Relaxed structures from a DFT study of the aqueous cleavage of the Si-O bond of SiF3-OSi(OH)3 (a cluster model of SiO2) by H3PO4; 3 further explicit waters

They can include metastable forms and fragments. Learned potentials proposed many of the starting structures.

The reactants' complex (3 F, 12 H, 11 O, 1 P and 2 Si atoms, singlet), relaxed in B3LYP-D4 in a continuum of water:
29
pbc="F F F"
O -3.447 1.635 -0.373
Si -1.923 1.071 -0.271
O -1.43 0.943 -1.803
O -1.814 -0.314 0.587
O -1.004 2.136 0.579
Si 0.204 3.094 0.911
F 0.93 2.752 2.276
F -0.35 4.572 1.12
F 1.276 3.231 -0.246
O 1.809 -2.002 0.995
P 1.484 -0.578 1.567
O 2.442 -0.433 2.815
O 0.104 -0.616 2.306
O 1.593 0.503 0.553
O 1.099 0.143 -2.037
O -1.789 -2.611 -0.619
O 0.846 -2.454 -1.383
H -3.993 1.684 0.426
H -0.489 0.667 -1.98
H -1.874 -1.205 0.105
H 1.461 -2.206 0.062
H 3.393 -0.439 2.609
H -0.688 -0.494 1.688
H 1.719 0.575 -2.643
H 1.41 0.34 -1.114
H -0.872 -2.636 -0.986
H -2.377 -2.66 -1.388
H 1.296 -3.119 -1.927
H 0.985 -1.578 -1.828

The products' complex (3 F, 12 H, 11 O, 1 P and 2 Si atoms, singlet), relaxed in B3LYP-D4 in a continuum of water:
29
pbc="F F F"
O -0.47 -0.441 -2.643
Si 0.138 -1.894 -2.171
O 1.682 -1.607 -1.681
O 0.247 -2.966 -3.393
O -0.703 -2.528 -0.942
Si -1.566 0.765 0.928
F -2.352 1.358 -0.368
F -2.152 -0.791 0.526
F -0.955 2.29 1.267
O 2.346 -0.676 0.686
P 1.471 0.585 0.956
O 1.854 1.73 0.012
O 1.749 1.003 2.4
O 0.005 0.144 0.723
O -0.021 0.941 4.134
O 0.658 1.985 -2.127
O -2.226 0.685 2.452
H -1.402 -0.361 -2.899
H 2.357 -1.37 -2.337
H -0.552 -3.257 -3.857
H 2.177 -1.094 -0.214
H 1.326 1.838 -0.925
H -1.206 -1.926 -0.349
H 0.06 0.151 4.694
H 0.988 0.954 3.156
H -0.062 2.626 -2.019
H 0.22 1.123 -2.341
H -0.896 0.859 3.682
H -2.717 -0.127 2.649

An intermediate (3 F, 12 H, 11 O, 1 P and 2 Si atoms, singlet), relaxed in B3LYP-D4 in a continuum of water:
29
pbc="F F F"
O -3.348 1.569 0.1
Si -1.842 0.975 -0.101
O -1.544 0.8 -1.69
O -1.823 -0.473 0.678
O -0.763 1.96 0.61
Si 0.823 2.295 0.854
F 0.589 3.95 0.898
F 1.77 2.474 -0.476
F 1.379 2.351 2.396
O 1.805 -1.876 1.047
P 1.395 -0.627 1.755
O 2.447 -0.347 2.902
O 0.023 -0.746 2.519
O 1.313 0.569 0.796
O 1.089 0.326 -2.338
O -1.545 -2.611 -0.962
O 1.002 -2.084 -1.344
H -3.544 2.464 -0.216
H -0.618 0.636 -1.991
H -1.798 -1.291 0.117
H 0.02 -2.31 -1.261
H 2.336 0.513 3.347
H -0.767 -0.688 1.898
H 1.598 0.974 -1.817
H 1.378 0.43 -3.259
H -2.106 -2.565 -1.755
H -1.704 -3.491 -0.582
H 1.365 -2.021 -0.375
H 1.071 -1.158 -1.751

An intermediate (3 F, 12 H, 11 O, 1 P and 2 Si atoms, singlet), relaxed in B3LYP-D4 in a continuum of water:
29
pbc="F F F"
O -3.694 -0.683 -1.61
Si -2.374 -0.052 -0.884
O -2.669 -0.188 0.74
O -2.218 1.569 -1.143
O -1.014 -0.711 -1.39
Si 0.42 -1.481 -0.861
F 0.579 -2.334 -2.291
F -0.346 -2.735 -0.07
F 1.968 -2.022 -0.375
O 1.212 1.828 1.231
P 0.54 0.519 1.747
O -0.862 0.87 2.34
O 1.407 0.027 2.927
O 0.389 -0.509 0.669
O 0.363 2.359 -1.166
O 3.071 -1.692 2.105
O 1.379 -0.042 -1.684
H -3.657 -0.9 -2.554
H -2.984 -1.037 1.089
H -2.942 2.164 -0.896
H 0.886 2.147 0.324
H -1.628 0.48 1.812
H 0.59 3.162 -1.661
H -0.62 2.245 -1.209
H 3.972 -1.346 2
H 2.743 -1.856 1.192
H 1.018 0.886 -1.569
H 2.145 -0.656 2.648
H 2.324 -0.013 -1.46

An intermediate (3 F, 12 H, 11 O, 1 P and 2 Si atoms, singlet), relaxed in B3LYP-D4 in a continuum of water:
29
pbc="F F F"
O -1.069 -3.371 0.575
Si -1.687 -1.885 0.765
O -1.567 -1.296 2.289
O -3.201 -2.011 0.204
O -0.77 -0.792 -0.091
Si -0.969 1.084 -0.167
F -1.431 0.945 -1.775
F -1.126 2.73 -0.135
F -2.526 0.822 0.387
O 2.37 0.76 -2.451
P 1.899 0.324 -1.031
O 3.137 0.67 -0.14
O 1.481 -1.126 -0.962
O 0.724 1.22 -0.576
O 2.15 1.119 2.275
O -0.462 1.106 1.644
O 0.295 0.831 -3.978
H -0.218 -3.606 0.975
H -2.154 -1.6 2.999
H -3.716 -1.192 0.123
H 1.605 0.76 -3.133
H 2.886 0.817 0.823
H 0.193 -1.097 -0.48
H 2.43 1.966 2.661
H 2.344 0.449 2.953
H -0.415 0.861 -3.304
H 0.515 1.13 1.861
H -0.857 0.367 2.167
H 0.141 0.014 -4.477

An intermediate (3 F, 12 H, 11 O, 1 P and 2 Si atoms, singlet), relaxed in B3LYP-D4 in a continuum of water:
29
pbc="F F F"
O 0.494 0.962 -2.277
Si 1.857 0.381 -1.606
O 1.968 -1.232 -1.704
O 3.185 1.04 -2.263
O 1.83 0.807 0.022
Si 0.965 -0.138 1.609
F 2.432 0.195 2.343
F 1.602 -1.568 0.976
F 0.376 1.356 2.056
O -1.43 1.703 -0.526
P -1.74 0.317 0.167
O -2.456 -0.604 -0.888
O -2.669 0.542 1.313
O -0.399 -0.37 0.494
O -1.225 -0.83 -3.243
O -2.048 -0.265 3.61
O 0.236 -0.919 2.969
H -0.101 0.321 -2.756
H 1.836 -1.709 -0.86
H 3.15 1.916 -2.677
H -0.717 1.631 -1.215
H -1.994 -0.728 -1.768
H 2.563 1.363 0.34
H -1.78 -0.6 -4.007
H -0.849 -1.704 -3.444
H -2.024 0.476 4.241
H -2.382 0.103 2.697
H -1.03 -0.566 3.4
H 0.35 -1.881 3.001
